Relaxed structures: R-3m SrCN2(01-12) on P42/mnm SnO2(110)

3 cells of SrCN2(01-12) on 3 of SnO2(110), with [20-2-1] along [1-10]; the film is strained by −0.1% and −1.4% in the plane and +0.9% along its normal. The learned potential PET-MAD placed the film on the substrate, for up to three pairs of terminations. DFT then relaxed up to 6 Å on each side of the interface, with the rest of the substrate held and the rest of the film rigid, and the same atoms of each slab alone.

The interface (18 C, 36 N, 72 O, 36 Sn and 18 Sr atoms), relaxed in r2SCAN+rVV10:
180
Lattice="0 6.7203 0 -9.6145 0 0 0 0 50.4" pbc="T T F"
O -6.411 0 6.678
O -3.206 0 6.678
O -0.001 0 6.678
O -8.013 4.6 7.849
O -4.808 4.6 7.849
O -1.603 4.6 7.849
Sn -8.012 6.716 7.844
Sn -4.808 6.716 7.844
Sn -1.603 6.716 7.844
O -8.012 2.111 7.851
O -4.807 2.111 7.851
O -1.602 2.111 7.851
Sn -6.411 3.356 8.114
Sn -3.206 3.356 8.114
Sn -0.001 3.356 8.114
O -9.613 6.716 9.291
O -6.408 6.716 9.291
O -3.203 6.716 9.291
O -6.41 3.359 10.107
O -3.205 3.359 10.107
O -0.001 3.359 10.107
Sn -6.41 6.718 11.338
Sn -3.205 6.718 11.338
Sn 0 6.718 11.338
O -8.012 1.313 11.384
O -4.807 1.313 11.384
O -1.602 1.313 11.384
Sn -8.012 3.358 11.427
Sn -4.808 3.358 11.427
Sn -1.603 3.358 11.427
O -8.012 5.403 11.386
O -4.807 5.403 11.386
O -1.603 5.403 11.386
O -6.41 3.36 12.684
O -3.205 3.36 12.684
O 0 3.36 12.684
O -6.41 0 13.432
O -3.205 0 13.432
O 0 0 13.432
Sn -8.012 0 14.738
Sn -4.807 0 14.738
Sn -1.602 0 14.738
O -8.012 2.054 14.738
O -4.807 2.054 14.738
O -1.602 2.054 14.738
Sn -6.41 3.36 14.738
Sn -3.205 3.36 14.738
Sn 0 3.36 14.738
O -8.012 4.666 14.738
O -4.807 4.666 14.738
O -1.602 4.666 14.738
O -6.41 0 16.044
O -3.205 0 16.044
O 0 0 16.044
O -6.41 3.36 16.792
O -3.205 3.36 16.792
O 0 3.36 16.792
Sn -6.41 0 18.098
Sn -3.205 0 18.098
Sn 0 0 18.098
O -8.012 1.306 18.098
O -4.807 1.306 18.098
O -1.602 1.306 18.098
Sn -8.012 3.36 18.098
Sn -4.807 3.36 18.098
Sn -1.602 3.36 18.098
O -8.012 5.414 18.098
O -4.807 5.414 18.098
O -1.602 5.414 18.098
O -6.41 3.36 19.404
O -3.205 3.36 19.404
O 0 3.36 19.404
O -6.41 0 20.152
O -3.205 0 20.152
O 0 0 20.152
O -8.018 2.051 21.438
O -4.8 2.053 21.427
Sn -6.409 3.352 21.433
Sn -3.209 3.366 21.435
Sn -0.002 3.357 21.43
O -4.816 4.671 21.449
O -1.602 4.663 21.434
Sn -4.801 0.005 21.475
O -1.61 2.049 21.465
O -8.009 4.666 21.456
Sn -8.01 6.718 21.461
Sn -1.608 6.715 21.477
O -6.406 0.05 22.788
O -9.609 6.718 22.781
O -3.208 6.672 22.81
O -6.409 3.32 23.458
O -3.23 3.375 23.467
O -0.015 3.369 23.459
Sn -1.633 3.287 24.747
Sn -8.033 3.435 24.738
O -4.732 1.315 24.765
Sn -4.821 3.348 24.788
O -1.593 5.362 24.819
O -7.933 5.473 24.762
Sn -9.611 6.649 24.845
Sn -6.404 0.147 24.854
O -1.588 1.244 24.864
O -8.09 1.349 24.931
Sn -3.196 6.66 24.915
O -4.882 5.437 25.002
O -6.478 3.366 26.047
O -0.053 3.363 26.076
O -3.23 3.472 26.097
N -6.315 0.406 27.028
N -9.439 6.376 26.999
N -3.083 6.535 27.084
C -2.441 0.744 27.644
C -8.774 5.543 27.629
C -5.765 1.302 27.716
Sr -8.386 1.994 27.694
Sr -5.41 4.854 27.651
Sr -1.679 4.285 27.807
N -1.794 1.592 28.209
N -8.231 4.708 28.34
N -5.426 2.19 28.461
N -8.545 1.314 30.213
N -5.237 5.532 30.155
N -2.243 3.691 30.367
Sr -1.467 1.175 30.745
C -4.608 6.424 30.727
C -7.904 2.187 30.8
Sr -4.718 3.05 30.786
C -1.51 4.559 30.839
Sr -7.809 5.576 30.766
N -3.994 0.597 31.311
N -0.755 5.432 31.264
N -7.262 3.065 31.368
N -1.29 1.22 33.366
N -4.495 3.46 33.366
N -7.7 5.7 33.366
Sr -3.882 1.019 33.909
C -0.677 2.139 33.909
Sr -7.087 3.259 33.909
C -3.882 4.379 33.909
Sr -0.677 5.499 33.909
C -7.087 6.619 33.909
N -6.473 0.818 34.451
N -0.063 3.058 34.451
N -3.268 5.298 34.451
N -3.71 1.197 36.514
N -6.915 3.437 36.514
N -0.506 5.678 36.514
Sr -6.302 0.996 37.056
C -3.097 2.116 37.056
Sr -9.507 3.236 37.056
C -6.302 4.356 37.056
Sr -3.097 5.477 37.056
C -9.507 6.596 37.056
N -8.893 0.795 37.599
N -2.483 3.035 37.599
N -5.688 5.275 37.599
N -6.187 1.213 39.669
N -9.392 3.453 39.669
N -2.982 5.693 39.669
Sr -8.725 0.989 40.224
C -5.523 2.105 40.186
Sr -2.315 3.229 40.224
C -8.728 4.345 40.186
Sr -5.52 5.469 40.224
C -2.318 6.585 40.186
N -1.654 0.759 40.7
N -4.859 2.999 40.7
N -8.063 5.239 40.7
N -8.639 1.112 42.874
N -2.229 3.352 42.874
N -5.434 5.592 42.874
Sr -1.571 0.878 43.259
C -7.946 2.047 43.298
Sr -4.775 3.118 43.259
C -1.536 4.287 43.298
Sr -7.98 5.358 43.259
C -4.741 6.527 43.298
N -4.056 0.732 43.693
N -7.261 2.973 43.693
N -0.851 5.213 43.693

The strained slab of R-3m SrCN2(01-12) alone (18 C, 36 N and 18 Sr atoms), relaxed in r2SCAN+rVV10:
72
Lattice="0 6.7203 0 -9.6145 0 0 0 0 30.24" pbc="T T F"
N -6.144 1.239 6.934
N -9.349 3.479 6.934
N -2.94 5.719 6.933
C -5.458 2.165 7.335
C -8.662 4.405 7.335
C -2.253 6.645 7.335
Sr -8.627 1.095 7.356
Sr -2.218 3.335 7.356
Sr -5.423 5.575 7.356
N -1.557 0.862 7.749
N -4.761 3.102 7.749
N -7.966 5.343 7.749
N -8.556 1.196 9.911
N -2.147 3.436 9.911
N -5.351 5.676 9.911
Sr -1.486 0.965 10.388
C -7.891 2.091 10.428
Sr -4.691 3.205 10.388
C -1.481 4.332 10.428
Sr -7.895 5.445 10.388
C -4.686 6.572 10.428
N -4.021 0.747 10.942
N -7.226 2.987 10.942
N -0.816 5.228 10.942
N -1.305 1.169 13.003
N -4.51 3.409 13.003
N -7.715 5.649 13.003
Sr -3.896 0.968 13.546
C -0.691 2.087 13.546
Sr -7.101 3.208 13.546
C -3.896 4.327 13.546
Sr -0.691 5.448 13.546
C -7.101 6.567 13.546
N -6.487 0.766 14.088
N -0.078 3.006 14.088
N -3.283 5.247 14.088
N -3.725 1.146 16.15
N -6.93 3.386 16.15
N -0.52 5.626 16.15
Sr -6.316 0.945 16.693
C -3.111 2.064 16.693
Sr -9.521 3.185 16.693
C -6.316 4.304 16.693
Sr -3.111 5.425 16.693
C -9.521 6.545 16.693
N -8.908 0.744 17.236
N -2.498 2.984 17.236
N -5.703 5.224 17.236
N -6.202 1.161 19.306
N -9.407 3.401 19.306
N -2.997 5.641 19.306
C -5.537 2.053 19.823
C -8.742 4.293 19.823
C -2.333 6.533 19.823
Sr -8.739 0.937 19.861
Sr -2.329 3.177 19.861
Sr -5.534 5.418 19.861
N -1.668 0.707 20.337
N -4.873 2.947 20.337
N -8.078 5.187 20.337
N -8.653 1.06 22.511
N -2.244 3.301 22.511
N -5.449 5.541 22.511
Sr -1.585 0.826 22.896
C -7.96 1.995 22.935
Sr -4.79 3.066 22.896
C -1.55 4.236 22.935
Sr -7.995 5.306 22.896
C -4.755 6.476 22.935
N -4.071 0.681 23.33
N -7.275 2.921 23.33
N -0.866 5.161 23.33
